Relaxed point defects in BaTi4O9 (Pmmn)

Each is one defect in a periodic cell, named by the atoms that it adds and removes. Nearby atoms may have rearranged, and its site needn't be the most stable one. Unless it was free, the lattice is the bulk crystal's, which may come from another functional.

One interstitial As atom (AsBa8O72Ti32, charge -3), loosely relaxed in r2SCAN:
113
Lattice="-7.5711 0 6.3231 7.5711 0 6.3231 0 14.571 0" pbc="T T T"
O 0.845 10.929 1.153
Ba 0.945 3.644 1.397
Ti 1.028 9.087 1.505
Ti 1.031 12.769 1.506
O -0.947 8.751 1.652
O -0.945 13.106 1.653
Ti -0.946 0.537 1.981
Ti -0.948 6.75 1.98
O 0.954 0.197 2.229
O 0.951 7.09 2.228
O -0.944 2.2 2.925
O 2.83 2.255 2.947
O 2.823 5.031 2.947
O -0.948 5.087 2.925
O -3.023 9.415 3.43
O 1.13 9.414 3.428
O -3.021 12.443 3.432
O 1.13 12.443 3.429
Ba -0.941 10.925 3.694
O -4.759 7.398 4.143
O 2.864 7.397 4.146
O -4.757 14.462 4.144
O 2.866 14.46 4.145
O -0.948 7.472 4.169
O -0.945 14.387 4.169
Ti 4.745 7.834 4.349
Ti 4.747 14.024 4.349
Ti -2.865 7.821 4.419
Ti 0.97 7.822 4.418
Ti -2.864 14.039 4.42
Ti 0.972 14.037 4.419
O -2.836 1.461 4.83
O 0.948 1.458 4.829
Ti -4.748 1.884 4.79
Ti -0.946 1.86 4.805
Ti 2.855 1.882 4.793
Ti -4.75 5.405 4.79
Ti -0.947 5.428 4.805
Ti 2.853 5.405 4.792
O -2.84 5.828 4.83
O 0.945 5.829 4.829
O 4.735 1.461 4.866
O 4.734 5.824 4.864
Ba -4.693 10.926 4.957
Ba 2.787 10.924 4.953
O -0.945 3.644 5.283
O -4.762 3.645 5.364
O 2.861 3.643 5.363
O -6.667 8.713 5.919
O 4.774 8.718 5.918
O -6.666 13.145 5.919
O 4.775 13.14 5.918
O -2.931 8.613 5.976
O 1.034 8.611 5.976
O -2.928 13.249 5.977
O 1.04 13.246 5.976
O 6.624 5.937 6.749
O 6.628 1.35 6.75
O -4.7 1.46 6.759
O -0.944 1.513 6.765
O 2.807 1.461 6.759
O -4.702 5.828 6.758
O -0.948 5.774 6.764
O 2.804 5.827 6.759
As -0.947 10.931 6.864
O -3.685 10.931 7.493
O 1.795 10.928 7.498
O 4.839 10.93 7.477
Ba -2.84 3.646 7.678
Ba 0.942 3.643 7.681
Ba 4.729 3.646 7.721
O -4.739 8.604 7.818
O 2.847 8.606 7.819
Ti 4.652 9.089 7.829
Ti -2.774 9.31 7.81
Ti 0.879 9.305 7.813
Ti 0.882 12.55 7.813
Ti -2.77 12.554 7.814
Ti 4.654 12.77 7.83
O -4.738 13.254 7.819
O 2.847 13.253 7.821
O -0.949 8.517 7.908
O -0.943 13.342 7.91
Ti -4.693 0.58 8.289
Ti -0.947 0.607 8.303
Ti 2.8 0.578 8.287
Ti -4.695 6.708 8.289
Ti -0.951 6.681 8.302
Ti 2.799 6.711 8.286
O -2.838 0.245 8.613
O 4.727 0.196 8.551
O 0.945 0.256 8.616
O -2.839 7.031 8.615
O 0.943 7.039 8.613
O 4.725 7.091 8.551
O -0.95 2.282 9.311
O 2.856 2.255 9.269
O -0.945 5.005 9.311
O 2.85 5.034 9.268
O -2.802 9.461 9.746
O 0.906 9.462 9.747
O -2.797 12.394 9.75
O 0.91 12.398 9.748
O -0.947 7.396 10.474
O -0.945 14.462 10.475
Ti 0.935 7.833 10.671
Ti 0.937 14.026 10.672
Ti -0.946 1.894 11.136
Ti -0.947 5.393 11.135
O 0.946 1.465 11.186
O 0.944 5.825 11.187
Ba -0.938 10.923 11.297
O -0.949 3.643 11.78

One interstitial As atom (AsBa8O72Ti32, charge -1), loosely relaxed in r2SCAN:
113
Lattice="-7.5711 0 6.3231 7.5711 0 6.3231 0 14.571 0" pbc="T T T"
Ba 0.936 3.634 1.4
As -0.949 10.907 1.396
O -0.951 8.816 1.52
Ti 1.106 9.295 1.516
Ti 1.096 12.55 1.519
O -0.947 13.055 1.517
Ti -0.945 0.442 1.936
Ti -0.947 6.828 1.939
O 0.963 0.114 2.214
O 0.96 7.169 2.208
O -0.941 2.157 2.877
O 2.834 2.23 2.938
O 2.83 5.044 2.934
O -0.947 5.132 2.87
O -2.932 9.474 3.425
O 1.042 9.475 3.423
O -2.927 12.377 3.426
O 1.041 12.375 3.424
O -4.744 7.418 4.138
O 2.849 7.419 4.138
O -0.946 7.463 4.093
O -4.741 14.428 4.139
O -0.942 14.391 4.095
O 2.853 14.426 4.141
Ti -2.848 7.833 4.348
Ti 0.959 7.836 4.35
Ti -2.845 14.019 4.348
Ti 4.728 7.849 4.407
Ti 0.961 14.016 4.352
Ti 4.732 13.994 4.41
Ti -0.945 1.856 4.742
O -2.831 1.433 4.812
O 0.947 1.429 4.815
Ti -4.734 1.866 4.793
Ti 2.845 1.865 4.794
Ti -4.734 5.408 4.791
Ti -0.946 5.427 4.751
Ti 2.842 5.409 4.792
O -2.834 5.846 4.808
O 0.942 5.848 4.808
O 4.731 5.851 4.847
Ba -0.938 10.929 4.835
O 4.735 1.421 4.85
Ba -4.743 10.926 4.885
Ba 2.845 10.924 4.888
O -0.943 3.642 5.228
O -4.733 3.638 5.34
O 2.841 3.637 5.335
O -2.804 8.69 5.901
O 0.914 8.696 5.902
O -6.612 8.79 5.923
O 4.714 8.797 5.92
O 4.715 13.046 5.922
O -6.608 13.054 5.922
O -2.802 13.16 5.901
O 0.917 13.154 5.904
O 6.631 1.318 6.721
O -4.715 1.445 6.747
O -0.943 1.479 6.745
O -4.716 5.833 6.743
O -0.946 5.808 6.74
O 2.817 5.827 6.746
O 6.626 5.975 6.714
O 2.825 1.451 6.751
O -2.658 10.925 7.368
O 0.767 10.926 7.377
O -5.595 10.926 7.494
O 3.697 10.924 7.5
Ba -2.841 3.635 7.667
Ba 0.946 3.637 7.666
Ba 4.744 3.633 7.722
O -4.657 8.602 7.804
O 2.761 8.599 7.804
Ti -2.811 9.13 7.815
Ti 0.918 9.131 7.819
Ti 4.569 9.292 7.842
Ti 4.578 12.546 7.843
Ti -2.812 12.723 7.815
Ti 0.921 12.725 7.822
O -4.658 13.244 7.806
O 2.765 13.248 7.806
O -0.947 8.652 7.864
O -0.946 13.201 7.863
Ti -4.727 0.578 8.283
Ti -0.948 0.615 8.287
Ti 2.831 0.58 8.285
Ti -4.728 6.694 8.282
Ti -0.95 6.666 8.288
Ti 2.825 6.693 8.283
O 4.718 0.12 8.536
O 4.715 7.169 8.528
O -2.824 0.21 8.568
O 0.93 0.213 8.569
O -2.826 7.065 8.567
O 0.928 7.063 8.569
O -0.945 2.228 9.287
O 2.847 2.233 9.262
O 2.851 5.043 9.258
O -0.95 5.05 9.282
O -2.882 9.446 9.706
O 0.991 9.444 9.709
O -2.879 12.4 9.706
O 0.992 12.403 9.71
O -0.949 7.456 10.476
O -0.946 14.39 10.482
Ti 0.945 7.847 10.731
Ti 0.946 13.999 10.735
Ba -0.939 10.923 10.819
O 0.949 1.426 11.171
Ti -0.946 1.86 11.153
Ti -0.946 5.415 11.151
O 0.947 5.848 11.165
O -0.945 3.64 11.727

One interstitial As atom (AsBa8O72Ti32, charge +1), loosely relaxed in r2SCAN:
113
Lattice="-7.5711 0 6.3231 7.5711 0 6.3231 0 14.571 0" pbc="T T T"
O 1.041 10.927 1.141
Ba 0.946 3.646 1.367
O -0.96 8.783 1.514
O -0.961 13.074 1.505
Ti 0.975 9.108 1.594
Ti 0.974 12.75 1.58
Ti -0.978 0.541 1.928
Ti -0.978 6.749 1.933
O 0.938 0.164 2.191
O 0.938 7.122 2.201
O -0.979 2.204 2.864
O 2.861 2.214 2.888
O -0.98 5.086 2.872
O 2.86 5.074 2.896
O 0.939 12.401 3.441
O -2.862 9.472 3.479
O 0.935 9.458 3.454
O -2.865 12.388 3.466
O -0.967 7.415 4.087
O 2.839 7.427 4.111
O -4.754 7.456 4.126
O -4.754 14.404 4.118
O -0.967 14.444 4.075
O 2.839 14.431 4.104
Ti 0.938 7.765 4.346
Ti 0.938 14.095 4.329
Ti -2.858 7.812 4.402
Ti 4.735 7.866 4.409
Ti -2.858 14.047 4.389
Ti 4.738 13.988 4.399
O 0.939 1.5 4.741
Ti -0.965 1.88 4.746
Ti -0.964 5.408 4.75
Ba 2.933 10.93 4.703
O 4.736 1.433 4.801
O -2.865 1.467 4.795
Ti -4.752 1.874 4.767
Ti 2.849 1.874 4.761
Ti -4.752 5.416 4.776
Ti 2.848 5.412 4.77
O -2.865 5.82 4.803
O 0.938 5.787 4.752
O 4.735 5.852 4.811
Ba -0.959 10.937 4.818
Ba -4.7 10.931 5.135
O -4.808 3.644 5.311
O -0.984 3.643 5.315
O 2.882 3.643 5.321
O 0.873 8.519 5.938
O -6.643 8.773 5.891
Ba 6.512 10.912 5.857
O -6.648 13.074 5.875
O 4.729 13.124 5.942
O -2.839 13.212 5.94
O 0.866 13.332 5.92
O -2.848 8.638 5.954
O 4.722 8.722 5.957
O -4.732 1.406 6.708
O -0.917 1.374 6.686
O 2.791 1.389 6.702
O 6.6 1.366 6.698
O -4.731 5.882 6.718
O -0.919 5.908 6.696
O 2.789 5.898 6.711
O 6.6 5.916 6.709
O 1.383 10.927 6.823
O -2.862 10.929 7.333
O 4.569 10.928 7.505
Ba 0.94 3.644 7.622
Ba -2.842 3.645 7.66
Ba 4.702 3.647 7.675
Ti 0.967 9.276 7.671
Ti 0.979 12.585 7.652
O -4.734 8.706 7.838
O 2.809 8.705 7.847
O -0.935 8.772 7.834
Ti -2.823 12.723 7.848
O -0.931 13.08 7.833
O -4.736 13.156 7.816
O 2.815 13.162 7.823
Ti -2.825 9.14 7.86
Ti 4.636 9.119 7.945
Ti 4.643 12.74 7.932
Ti -0.921 0.538 8.24
Ti -0.924 6.751 8.245
Ti -4.704 0.572 8.255
Ti 2.783 0.564 8.26
Ti -4.704 6.715 8.267
Ti 2.782 6.727 8.269
O -2.822 0.167 8.5
O 4.699 0.156 8.533
O -2.822 7.12 8.514
O 4.697 7.131 8.54
O 0.934 0.111 8.567
O 0.932 7.182 8.577
O -0.924 2.184 9.208
O 2.792 2.207 9.223
O -0.923 5.105 9.216
O 2.79 5.086 9.229
As -0.223 10.941 9.323
O -2.858 9.448 9.731
O 1.019 9.59 9.681
O 1.039 12.273 9.661
O -2.872 12.413 9.717
O -0.95 7.472 10.441
O -0.949 14.383 10.427
Ti 0.926 7.818 10.721
Ti 0.927 14.039 10.711
Ti -0.97 1.869 11.082
Ti -0.968 5.42 11.086
O 0.928 1.378 11.162
O 0.928 5.908 11.171
O -0.93 3.643 11.63

One interstitial As atom (AsBa8O72Ti32, charge +3), loosely relaxed in r2SCAN:
113
Lattice="-7.5711 0 6.3231 7.5711 0 6.3231 0 14.571 0" pbc="T T T"
O 1.212 10.927 1.166
Ba 0.937 3.643 1.291
Ti 0.876 8.881 1.298
Ti 0.879 12.972 1.3
O -0.959 8.681 1.474
O -0.956 13.173 1.478
Ti -0.998 0.619 1.953
Ti -1.001 6.664 1.951
O 0.93 0.152 2.138
O 0.927 7.13 2.135
As 2.045 10.924 2.777
O -0.94 2.224 2.898
O 2.811 2.211 2.885
O -0.943 5.06 2.897
O 2.809 5.075 2.884
O 0.933 9.588 3.322
O 0.939 12.266 3.326
O -2.829 9.476 3.441
O -2.827 12.38 3.444
O -4.747 7.457 4.1
O -0.94 7.452 4.075
O 2.822 7.453 4.068
O -4.745 14.398 4.102
O -0.938 14.404 4.077
O 2.824 14.404 4.07
Ti -2.842 7.819 4.387
Ti 0.949 7.802 4.378
Ti 4.707 7.865 4.39
Ti -2.839 14.038 4.389
Ti 4.709 13.994 4.39
Ti 0.951 14.055 4.38
Ti -4.745 1.867 4.749
Ti -4.746 5.418 4.749
O 0.942 1.391 4.803
O 4.715 1.434 4.788
O -2.841 1.452 4.784
Ti -0.957 1.872 4.782
Ti 2.844 1.873 4.759
Ti -0.958 5.412 4.781
Ti 2.844 5.411 4.759
O -2.843 5.834 4.782
O 0.941 5.894 4.801
O 4.713 5.852 4.787
Ba -4.753 10.923 4.891
Ba -0.998 10.924 5.073
O -4.765 3.642 5.268
O -0.92 3.643 5.319
O 2.819 3.643 5.313
Ba 2.951 10.932 5.683
O -6.675 8.818 5.805
O -6.675 13.038 5.806
O -2.844 8.658 5.929
O 0.95 8.722 5.864
O 4.717 8.731 5.928
O 0.951 13.134 5.866
O 4.721 13.127 5.929
O -2.84 13.199 5.931
O -4.732 1.405 6.692
O -0.943 1.387 6.698
O 2.823 1.36 6.688
O 6.597 1.413 6.707
O -4.735 5.882 6.689
O -0.945 5.899 6.696
O 2.82 5.926 6.685
O 6.594 5.872 6.705
O -2.876 10.929 7.319
O 0.861 10.929 7.331
O 4.836 10.929 7.437
Ba -2.851 3.645 7.635
Ba 4.704 3.644 7.636
Ba 0.931 3.643 7.67
O -4.758 8.704 7.805
O -0.965 8.718 7.802
O 2.831 8.784 7.802
Ti -2.854 9.144 7.848
O -0.964 13.137 7.806
O 2.833 13.071 7.802
O -4.756 13.153 7.805
Ti 0.897 9.143 7.86
Ti 4.736 9.129 7.919
Ti -2.853 12.712 7.851
Ti 0.898 12.713 7.864
Ti 4.74 12.727 7.922
Ti 2.831 0.544 8.239
Ti 2.829 6.74 8.238
Ti -4.7 0.59 8.253
Ti -0.975 0.564 8.254
Ti -4.702 6.695 8.252
Ti -0.978 6.72 8.252
O 0.935 0.128 8.543
O -2.847 0.174 8.506
O 4.712 0.159 8.53
O -2.849 7.112 8.503
O 4.709 7.127 8.528
O 0.933 7.157 8.542
O -0.948 2.199 9.205
O 2.815 2.178 9.191
O -0.951 5.086 9.204
O 2.814 5.106 9.19
O -2.835 9.462 9.721
O 0.931 9.495 9.693
O -2.836 12.394 9.724
O 0.933 12.36 9.697
O -0.964 7.448 10.416
O -0.962 14.407 10.416
Ti 0.927 7.801 10.586
Ti 0.929 14.056 10.589
O 0.931 1.406 11.119
Ti -0.974 1.87 11.079
Ti -0.975 5.415 11.077
O 0.929 5.878 11.117
Ba -0.991 10.923 11.08
O -0.958 3.642 11.608

One interstitial As atom (AsBa8O72Ti32, charge +5), loosely relaxed in r2SCAN:
113
Lattice="-7.5711 0 6.3231 7.5711 0 6.3231 0 14.571 0" pbc="T T T"
O 0.947 10.923 1.008
Ba 0.939 3.855 1.313
O -0.947 8.722 1.522
O -0.96 13.099 1.548
Ti 0.938 9.123 1.578
Ti 0.953 12.63 1.574
Ti -0.967 0.517 1.853
Ti -0.947 6.748 1.964
O 0.903 0.203 2.15
O 0.945 7.138 2.22
O -0.971 2.22 2.798
O 2.739 2.227 2.87
O -0.943 5.097 2.927
O 2.825 5.122 2.931
O -2.841 9.468 3.423
O 0.945 9.485 3.431
O -2.84 12.275 3.493
O 0.937 12.408 3.466
O 2.846 14.441 4.049
O -4.73 7.444 4.133
O -0.948 7.443 4.133
O 2.838 7.462 4.128
Ti -2.84 13.944 4.053
O -4.712 14.448 4.082
O -0.968 14.446 4.084
Ti -2.84 7.825 4.403
Ti 0.944 7.831 4.406
Ti 4.732 7.856 4.385
Ti 0.891 13.996 4.445
Ti 4.735 14.072 4.485
Ti -4.863 1.976 4.597
Ti -0.819 1.973 4.596
O 4.732 1.495 4.675
O 0.943 1.461 4.84
Ti 2.858 1.97 4.784
Ti -4.732 5.453 4.784
Ti -0.947 5.451 4.784
Ti 2.838 5.492 4.784
O -2.84 5.837 4.836
O 4.732 5.871 4.823
O -2.842 1.459 4.858
O 0.946 5.863 4.851
Ba -4.763 10.74 5.012
Ba -0.916 10.742 5.009
Ba 2.828 10.807 4.991
O -4.797 3.632 5.327
O -0.89 3.63 5.327
O 2.849 3.67 5.347
O -6.625 8.7 5.937
O -2.84 8.697 5.938
O 0.942 8.699 5.937
O 4.732 8.692 5.929
O -6.588 13.23 5.999
O 0.915 13.231 5.998
O 4.731 13.258 6.005
O -2.842 13.601 5.999
As -2.841 0.686 6.5
O 2.917 1.283 6.615
O 6.542 1.282 6.615
O -4.45 1.297 6.706
O -1.23 1.298 6.706
O -4.72 5.882 6.748
O -0.958 5.878 6.749
O 2.843 5.892 6.742
O 6.619 5.892 6.744
O 0.944 10.924 7.33
O 4.737 10.899 7.294
O -2.835 10.974 7.261
Ba 4.725 3.812 7.634
Ba 0.963 3.854 7.633
Ba -2.845 3.923 7.797
O -4.73 8.743 7.837
O -0.948 8.742 7.838
O 2.839 8.722 7.842
Ti 4.734 12.599 7.808
Ti -2.837 9.133 7.884
Ti 0.957 9.124 7.901
Ti 4.734 9.09 7.899
Ti 0.943 12.631 7.896
O -4.716 13.134 7.92
O -0.961 13.137 7.917
O 2.854 13.098 7.872
Ti -2.838 12.609 7.996
Ti 2.858 0.519 8.177
O -2.84 0.261 8.307
Ti 2.836 6.747 8.286
Ti -4.743 6.776 8.273
Ti -0.938 6.776 8.272
O 0.989 0.205 8.469
Ti -4.888 0.512 8.519
Ti -0.79 0.513 8.518
O -2.839 7.15 8.537
O 0.947 7.139 8.543
O 4.731 7.125 8.546
O 4.731 0.121 8.569
O 2.863 2.221 9.122
O -0.849 2.23 9.192
O -0.933 5.121 9.253
O 2.835 5.097 9.252
O -2.84 9.519 9.733
O 0.949 9.486 9.754
O -2.836 12.449 9.823
O 0.955 12.411 9.789
O -0.95 14.442 10.373
O -0.945 7.463 10.45
Ti 0.948 7.831 10.729
Ti 1.004 13.997 10.771
Ti -0.965 1.971 11.106
Ti -0.946 5.491 11.108
O 0.948 1.461 11.165
O 0.946 5.864 11.174
Ba -0.934 10.809 11.312
O -0.954 3.67 11.675

One interstitial As atom (AsBa8O72Ti32, charge -2, atomic moments summing to 0.8 μB), loosely relaxed in r2SCAN:
113
Lattice="-7.5711 0 6.3231 7.5711 0 6.3231 0 14.571 0" pbc="T T T"
O 0.8 10.929 1.153
Ba 0.932 3.645 1.381
Ti 1.002 9.094 1.506
Ti 1.003 12.764 1.506
O -0.947 8.734 1.651
O -0.946 13.124 1.651
Ti -0.948 0.558 1.976
Ti -0.949 6.729 1.975
O 0.95 0.204 2.225
O 0.949 7.084 2.225
O -0.946 2.205 2.938
O 2.846 2.25 2.944
O 2.844 5.037 2.944
O -0.947 5.083 2.938
O -3.016 9.415 3.42
O 1.123 9.413 3.419
O -3.015 12.443 3.421
O 1.124 12.445 3.419
Ba -0.943 10.928 3.754
O -4.752 7.404 4.148
O -4.752 14.455 4.148
O 2.861 14.454 4.15
O 2.86 7.404 4.15
O -0.947 7.477 4.173
O -0.946 14.382 4.173
Ti -2.861 7.834 4.432
Ti 0.965 7.834 4.432
Ti 4.742 7.834 4.358
Ti -2.86 14.024 4.432
Ti 0.966 14.024 4.432
Ti 4.743 14.024 4.357
O -2.839 1.451 4.836
O 0.95 1.45 4.834
Ti -4.744 1.879 4.794
Ti -0.945 1.861 4.811
Ti 2.852 1.878 4.795
Ti -4.744 5.409 4.794
Ti -0.946 5.426 4.811
Ti 2.852 5.409 4.795
O -2.84 5.837 4.836
O 0.948 5.837 4.833
O 4.739 1.449 4.853
O 4.738 5.837 4.853
Ba -4.691 10.927 4.949
Ba 2.796 10.926 4.946
O -0.942 3.644 5.327
O -4.76 3.644 5.359
O 2.863 3.643 5.358
O -6.671 8.713 5.923
O 4.78 8.715 5.923
O -6.67 13.145 5.923
O 4.779 13.144 5.923
O -2.92 8.684 5.965
O 1.026 8.684 5.966
O -2.92 13.174 5.965
O 1.028 13.174 5.966
O 6.626 1.377 6.745
O 6.625 5.91 6.745
O -0.943 1.437 6.752
O -4.706 1.459 6.759
O 2.812 1.459 6.758
O -4.708 5.829 6.758
O 2.811 5.828 6.757
O -0.945 5.851 6.751
As -0.948 10.929 6.965
O -3.769 10.929 7.547
O 1.872 10.929 7.546
O 4.879 10.929 7.478
Ba -2.817 3.646 7.681
Ba 0.922 3.645 7.685
Ba 4.744 3.645 7.703
O -4.754 8.6 7.812
O 2.86 8.603 7.813
Ti 4.677 9.094 7.83
Ti 4.678 12.764 7.83
O -4.754 13.258 7.812
O 2.86 13.255 7.814
O -0.948 8.635 7.852
Ti -2.861 9.309 7.854
Ti 0.964 9.308 7.855
Ti 0.965 12.55 7.855
Ti -2.859 12.55 7.854
O -0.946 13.223 7.852
Ti -0.949 0.535 8.282
Ti -4.708 0.584 8.292
Ti 2.811 0.581 8.288
Ti -4.708 6.703 8.292
Ti 2.81 6.706 8.288
Ti -0.95 6.752 8.283
O 4.727 0.202 8.547
O 4.727 7.085 8.547
O -2.839 0.178 8.594
O 0.944 0.18 8.595
O -2.839 7.107 8.595
O 0.943 7.108 8.595
O -0.948 2.229 9.269
O 2.836 2.248 9.265
O 2.835 5.04 9.266
O -0.947 5.057 9.27
O -2.826 9.48 9.763
O 0.933 9.48 9.764
O -2.825 12.377 9.763
O 0.934 12.378 9.764
O -0.945 7.423 10.455
O -0.944 14.435 10.455
Ti 0.942 7.834 10.681
Ti 0.942 14.025 10.681
Ti -0.945 1.884 11.11
Ti -0.945 5.403 11.111
O 0.944 1.45 11.175
O 0.943 5.837 11.175
Ba -0.945 10.927 11.313
O -0.942 3.644 11.709

One interstitial As atom (AsBa8O72Ti32, atomic moments summing to 0.6 μB), loosely relaxed in r2SCAN:
113
Lattice="-7.5711 0 6.3231 7.5711 0 6.3231 0 14.571 0" pbc="T T T"
Ba 0.932 3.638 1.395
Ti 1.139 9.266 1.487
Ti 1.132 12.581 1.487
O -0.947 8.876 1.553
O -0.947 12.986 1.552
As -0.946 10.913 1.696
Ti -0.948 0.456 1.942
Ti -0.948 6.818 1.945
O 0.963 0.103 2.197
O 0.963 7.175 2.195
O -0.947 2.137 2.865
O 2.824 2.227 2.941
O 2.824 5.049 2.94
O -0.946 5.143 2.863
O -2.927 9.491 3.389
O 1.038 9.49 3.39
O -2.924 12.355 3.389
O 1.035 12.358 3.39
O -4.744 7.439 4.141
O 2.852 7.438 4.142
O -0.945 7.482 4.086
O -4.745 14.408 4.141
O -0.946 14.368 4.088
O 2.852 14.409 4.142
Ti -2.843 7.866 4.339
Ti 0.953 7.866 4.344
Ti -2.843 13.981 4.34
Ti 0.952 13.982 4.344
Ti 4.737 7.837 4.4
Ti 4.737 14.012 4.4
O -2.828 1.4 4.809
O 0.937 1.401 4.809
O 4.728 1.427 4.848
Ti -0.948 1.844 4.753
Ti -4.72 1.86 4.799
Ti 2.828 1.861 4.8
Ti -4.72 5.416 4.799
Ti -0.947 5.436 4.757
Ti 2.829 5.415 4.8
O -2.828 5.876 4.808
O 0.938 5.875 4.808
O 4.728 5.85 4.847
Ba -4.74 10.925 4.837
Ba 2.836 10.925 4.836
Ba -0.936 10.925 5.111
O -0.948 3.64 5.194
O -4.702 3.638 5.326
O 2.81 3.638 5.33
O -2.802 8.744 5.885
O 0.914 8.743 5.889
O -6.663 8.8 5.918
O 4.771 8.804 5.915
O -6.663 13.048 5.917
O 4.771 13.045 5.914
O -2.804 13.104 5.885
O 0.915 13.106 5.889
O 6.628 1.28 6.708
O -4.711 1.452 6.75
O -0.944 1.492 6.744
O 2.816 1.452 6.75
O -4.71 5.825 6.749
O -0.945 5.789 6.744
O 2.816 5.825 6.749
O 6.627 6.003 6.706
O -5.63 10.925 7.412
O -2.638 10.925 7.402
O 0.751 10.925 7.409
O 3.738 10.925 7.409
Ba -2.834 3.639 7.67
Ba 0.939 3.639 7.669
Ba 4.745 3.637 7.717
O -4.646 8.6 7.794
O -0.946 8.635 7.829
O 2.753 8.601 7.794
Ti -2.802 9.125 7.829
Ti 0.911 9.124 7.834
Ti 4.539 9.269 7.808
Ti 4.547 12.58 7.81
Ti -2.803 12.727 7.83
Ti 0.912 12.727 7.834
O -4.648 13.248 7.795
O -0.947 13.217 7.827
O 2.755 13.247 7.796
Ti -4.728 0.592 8.289
Ti -0.948 0.623 8.288
Ti 2.829 0.592 8.288
Ti -4.727 6.684 8.288
Ti -0.948 6.658 8.289
Ti 2.83 6.684 8.288
O 4.714 0.102 8.516
O 4.714 7.176 8.515
O -2.825 0.208 8.57
O 0.929 0.209 8.572
O -2.824 7.07 8.57
O 0.93 7.07 8.572
O -0.946 2.234 9.286
O 2.857 2.227 9.263
O -0.946 5.045 9.286
O 2.857 5.05 9.262
O -2.852 9.449 9.712
O 0.961 9.447 9.715
O -2.851 12.4 9.711
O 0.96 12.402 9.715
O -0.947 7.44 10.46
O -0.947 14.409 10.461
Ti 0.941 7.837 10.726
Ti 0.94 14.012 10.726
Ba -0.938 10.924 10.906
Ti -0.946 1.868 11.149
Ti -0.945 5.41 11.149
O 0.954 1.427 11.17
O 0.954 5.85 11.169
O -0.945 3.639 11.746

One interstitial As atom (AsBa8O72Ti32, charge +2, atomic moments summing to 0.7 μB), loosely relaxed in r2SCAN:
113
Lattice="-7.5711 0 6.3231 7.5711 0 6.3231 0 14.571 0" pbc="T T T"
O 1.071 10.928 1.122
Ba 0.939 3.649 1.366
O -0.958 8.788 1.511
O -0.956 13.068 1.504
Ti 0.993 9.12 1.586
Ti 0.996 12.737 1.578
Ti -0.969 0.549 1.928
Ti -0.972 6.74 1.932
O 0.943 0.158 2.2
O 0.941 7.129 2.207
O -0.968 2.199 2.868
O 2.865 2.22 2.885
O -0.97 5.09 2.875
O 2.862 5.067 2.892
O 0.948 9.462 3.437
O 0.953 12.397 3.428
O -2.853 9.474 3.479
O -2.853 12.386 3.472
O -0.96 7.421 4.094
O 2.842 7.423 4.095
O -4.759 7.464 4.113
O -4.756 14.394 4.107
O -0.957 14.438 4.085
O 2.846 14.435 4.089
Ti 0.944 7.754 4.293
Ti 0.949 14.106 4.282
Ti -2.858 7.807 4.407
Ti 4.734 7.879 4.406
Ti 4.739 13.976 4.398
Ti -2.856 14.052 4.399
O 0.947 1.488 4.747
O 4.74 1.426 4.802
O -2.865 1.467 4.792
Ti -4.754 1.872 4.778
Ti -0.961 1.88 4.751
Ti 2.86 1.878 4.759
Ti -4.756 5.417 4.783
Ti -0.963 5.407 4.755
Ti 2.857 5.41 4.766
O -2.867 5.821 4.799
O 0.943 5.8 4.754
O 4.737 5.86 4.81
Ba 2.879 10.928 4.844
Ba -0.933 10.933 4.89
Ba -4.714 10.927 5.086
O -4.813 3.643 5.31
O -0.976 3.643 5.312
O 2.891 3.643 5.32
O 0.94 8.586 5.883
O -6.643 8.769 5.883
Ba 6.537 10.917 5.87
O -6.643 13.081 5.872
O 4.714 13.113 5.943
O -2.843 13.214 5.941
O 0.936 13.27 5.872
O -2.852 8.639 5.951
O 4.708 8.738 5.952
O -4.732 1.414 6.707
O -0.919 1.373 6.686
O 2.806 1.395 6.704
O 6.613 1.368 6.699
O -4.735 5.873 6.713
O -0.923 5.91 6.692
O 2.801 5.893 6.709
O 6.61 5.915 6.705
O 1.126 10.931 7.142
O -2.865 10.928 7.312
O 4.55 10.929 7.505
Ba -2.829 3.648 7.649
Ba 0.93 3.649 7.614
Ti 0.99 9.091 7.643
Ti 0.999 12.774 7.632
Ba 4.73 3.65 7.664
O -4.73 8.693 7.824
O -0.938 8.75 7.807
O 2.822 8.688 7.847
Ti -2.834 12.714 7.849
O -0.935 13.104 7.805
O -4.729 13.166 7.809
O 2.827 13.175 7.832
Ti -2.837 9.146 7.857
Ti 4.679 12.74 7.949
Ti 4.672 9.118 7.957
Ti -0.945 0.553 8.247
Ti -4.698 0.581 8.257
Ti 2.816 0.593 8.271
Ti -4.7 6.705 8.264
Ti -0.947 6.734 8.251
Ti 2.811 6.697 8.276
O 0.941 0.099 8.538
O -2.825 0.168 8.504
O 4.713 0.162 8.535
O -2.827 7.119 8.513
O 4.709 7.126 8.54
O 0.937 7.189 8.546
O -0.919 2.187 9.208
O 2.792 2.216 9.224
O -0.922 5.1 9.215
O 2.791 5.075 9.229
As -0.3 10.936 9.35
O 0.937 12.239 9.648
O -2.874 9.467 9.73
O 0.925 9.622 9.661
O -2.881 12.391 9.721
O -0.956 7.474 10.428
O -0.953 14.382 10.418
Ti 0.919 7.823 10.717
Ti 0.923 14.034 10.71
Ti -0.97 1.868 11.085
Ti -0.971 5.42 11.088
O 0.929 1.368 11.154
O 0.926 5.918 11.161
O -0.933 3.642 11.626
